Relaxed surfaces of Ba2SrO3 (Immm)

Miller indices refer to the conventional cell with roughly a = 3.9 Å, b = 5.5 Å, c = 11.7 Å. A slab's termination, or an adsorbate's site, needn't be the most stable one. Unless it was free, the lattice is the bulk crystal's, which may come from another functional.

A (103) slab (10 Ba, 15 O and 5 Sr atoms), relaxed in r2SCAN+rVV10:
30
Lattice="5.394 0 0 -2.697 8.0934 0 0 0 26.7963" pbc="T T F"
Ba 2.697 2.688 7.935
Ba 0 5.477 7.962
O 2.697 0.022 8.142
O 0 2.529 8.1
O 2.697 5.506 8.187
Sr 2.697 8.08 8.174
O 0 5.442 10.597
O 2.697 7.991 10.638
Ba 2.697 0.043 10.734
Ba 0 2.762 10.693
O 2.697 2.814 10.694
Sr 2.697 5.403 10.668
O 2.697 5.313 13.258
Ba 0 0.067 13.431
O 0 2.756 13.398
Sr 2.697 2.756 13.398
Ba 0 5.444 13.365
O 2.697 0.198 13.538
Sr 2.697 0.108 16.128
Ba 0 2.749 16.104
O 2.697 2.697 16.102
Ba 2.697 5.468 16.063
O 0 0.069 16.199
O 0 5.613 16.159
O 2.697 0.005 18.609
Sr 0 5.524 18.623
O 0 2.982 18.697
O 2.697 5.49 18.655
Ba 0 0.034 18.834
Ba 2.697 2.823 18.861

A (010) slab (10 Ba, 15 O and 5 Sr atoms), relaxed in r2SCAN+rVV10:
30
Lattice="3.7948 0 0 0 11.5069 0 0 0 26.5881" pbc="T T F"
Ba 0 3.819 7.879
Ba 0 7.688 7.879
Sr 0 0 8.021
O 1.897 1.8 8.025
O 1.897 9.707 8.025
O 1.897 5.753 8.061
O 0 3.965 10.518
Sr 1.897 5.753 10.539
O 0 7.542 10.518
O 0 0 10.578
Ba 1.897 1.923 10.616
Ba 1.897 9.584 10.616
Sr 0 0 13.294
O 1.897 1.785 13.294
Ba 0 3.86 13.294
O 1.897 5.753 13.294
Ba 0 7.647 13.294
O 1.897 9.722 13.294
O 0 0 16.01
Ba 1.897 1.923 15.972
Sr 1.897 5.753 16.049
Ba 1.897 9.584 15.972
O 0 3.965 16.07
O 0 7.542 16.07
O 1.897 5.753 18.527
Sr 0 0 18.567
O 1.897 1.8 18.563
O 1.897 9.707 18.563
Ba 0 3.819 18.709
Ba 0 7.688 18.709

A (105) slab (12 Ba, 18 O and 6 Sr atoms), relaxed in r2SCAN+rVV10:
36
Lattice="5.394 0 0 -2.697 11.0953 0 0 0 26.9319" pbc="T T F"
Ba 0 2.287 7.887
O 2.697 2.354 8.184
O 0 4.63 8.724
Sr 2.697 4.648 8.8
Ba 0 7.251 9.189
O 2.697 7.125 9.36
Ba 2.697 9.808 9.811
O 0 9.813 10.068
O 0 1.37 10.306
Sr 2.697 1.297 10.376
O 2.697 3.934 11.178
Ba 0 3.961 11.262
O 0 6.697 11.844
Ba 2.697 6.61 11.914
O 2.697 9.288 12.339
Sr 0 9.232 12.424
O 2.697 0.659 12.974
Ba 0 0.76 13.055
Ba 2.697 3.323 13.877
O 0 3.424 13.958
Sr 0 5.947 14.508
O 2.697 5.891 14.593
Ba 2.697 8.569 15.018
O 0 8.481 15.088
Ba 2.697 0.122 15.67
O 0 0.149 15.754
O 2.697 2.714 16.626
Sr 0 2.787 16.556
O 0 5.365 16.863
Ba 2.697 5.371 17.121
O 2.697 8.054 17.572
Ba 0 7.928 17.743
Sr 2.697 10.53 18.132
O 0 10.549 18.208
O 0 1.729 18.748
Ba 2.697 1.796 19.045

A (101) slab (8 Ba, 12 O and 4 Sr atoms), relaxed in r2SCAN+rVV10:
24
Lattice="5.394 0 0 -2.697 6.0583 0 0 0 29.1058" pbc="T T F"
Ba 2.697 2.193 7.885
O 0 2.105 8.177
O 2.697 0.154 9.247
Sr 0 0.053 9.336
Ba 0 3.733 10.146
O 2.697 3.656 10.105
O 0 1.007 11.575
Ba 2.697 1.28 11.591
O 0 4.852 12.745
Sr 2.697 4.87 12.789
Ba 0 2.485 13.931
O 2.697 2.631 14.042
O 2.697 5.92 15.063
Ba 2.697 0.008 15.175
Sr 2.697 3.681 16.317
O 0 3.699 16.361
Ba 0 1.213 17.515
O 2.697 1.485 17.531
Ba 0 4.818 18.96
O 2.697 4.895 19.001
Sr 2.697 2.44 19.77
O 0 2.338 19.859
O 2.697 0.388 20.929
Ba 0 0.3 21.221
